Relaxed crystal structures

La2ZnP4 (P21), relaxed in HSE06:
{"group": "P2_1", "cell": {"a": 5.599, "b": 5.515, "c": 10.093, "beta": 91.45}, "sites": [["La", "2a", 0.9893, -0.0002, 0.253], ["La", "2a", 0.4898, 0.5, 0.2322], ["Zn", "2a", 0.2597, 0.2493, 0.4998], ["P", "2a", 0.1931, 0.2043, 0.005], ["P", "2a", 0.1932, 0.7963, 0.0055], ["P", "2a", 0.4936, -0.0007, 0.3511], ["P", "2a", 0.9945, 0.5006, 0.3561]]}

HgZnTe2 (I-42d), relaxed in HSE06:
{"group": "I-42d", "cell": {"a": 6.355, "c": 12.648}, "sites": [["Zn", "4a", 0, 0, 0], ["Hg", "4b", 0, 0, 0.5], ["Te", "8d", 0.2274, 0.25, 0.125]]}

CdZnAs4 (P21/c), relaxed in HSE06:
{"group": "P2_1/c", "cell": {"a": 9.668, "b": 7.836, "c": 8.286, "beta": 102.46}, "sites": [["Zn", "4e", 0.0709, 0.7473, 0.3918], ["Cd", "4e", 0.389, 0.0985, 0.2245], ["As", "4e", 0.2244, 0.0103, 0.4369], ["As", "4e", 0.2325, 0.4948, 0.4265], ["As", "4e", 0.068, 0.2573, 0.3928], ["As", "4e", 0.3643, 0.4373, 0.2137]]}

HgZnSn2P4 (I-4), relaxed in HSE06:
{"group": "I-4", "cell": {"a": 5.784, "c": 11.485}, "sites": [["Zn", "2a", 0, 0, 0], ["Hg", "2c", 0, 0.5, 0.25], ["Sn", "2b", 0, 0, 0.5], ["Sn", "2d", 0, 0.5, 0.75], ["P", "8g", 0.2446, 0.2387, 0.1202]]}

ZnP2 (I41/amd), relaxed in HSE06:
{"group": "I4_1/amd", "origin": 1, "cell": {"a": 3.751, "c": 16.414}, "sites": [["Zn", "4a", 0, 0, 0], ["P", "8e", 0, 0, 0.3357]]}

CsZnScTe3 (Cmcm), relaxed in r2SCAN:
{"group": "Cmcm", "cell": {"a": 4.288, "b": 17.092, "c": 11.328}, "sites": [["Cs", "4c", 0, 0.748, 0.25], ["Sc", "4a", 0, 0, 0], ["Zn", "4c", 0, 0.4631, 0.25], ["Te", "8f", 0, 0.3852, 0.0507], ["Te", "4c", 0, 0.0583, 0.25]]}

HgZnSn2P4 (I-42m), relaxed in HSE06:
{"group": "I-42m", "cell": {"a": 5.747, "c": 11.592}, "sites": [["Zn", "2a", 0, 0, 0], ["Hg", "2b", 0, 0, 0.5], ["Sn", "4d", 0, 0.5, 0.25], ["P", "8i", 0.2383, 0.2383, 0.1203]]}

HgZnGe2P4 (I-42m), relaxed in HSE06:
{"group": "I-42m", "cell": {"a": 5.458, "c": 11.375}, "sites": [["Zn", "2a", 0, 0, 0], ["Hg", "2b", 0, 0, 0.5], ["Ge", "4d", 0, 0.5, 0.25], ["P", "8i", 0.2386, 0.2386, 0.1302]]}

HgZnAs4 (P21/c), relaxed in HSE06:
{"group": "P2_1/c", "cell": {"a": 9.64, "b": 7.831, "c": 8.286, "beta": 102.4}, "sites": [["Zn", "4e", 0.0706, 0.7472, 0.3913], ["Hg", "4e", 0.392, 0.0956, 0.2258], ["As", "4e", 0.2254, 0.0105, 0.4369], ["As", "4e", 0.233, 0.4943, 0.4278], ["As", "4e", 0.0681, 0.2568, 0.393], ["As", "4e", 0.3645, 0.433, 0.2142]]}

HgZnAs2P2 (P21/c), relaxed in r2SCAN:
{"group": "P2_1/c", "cell": {"a": 9.444, "b": 7.534, "c": 8.018, "beta": 101.97}, "sites": [["Zn", "4e", 0.0608, 0.7339, 0.3925], ["Hg", "4e", 0.3841, 0.0864, 0.21], ["As", "4e", 0.22, 0.0014, 0.4341], ["P", "4e", 0.2192, 0.4836, 0.4201], ["P", "4e", 0.0732, 0.2539, 0.3903], ["As", "4e", 0.3607, 0.4384, 0.2188]]}
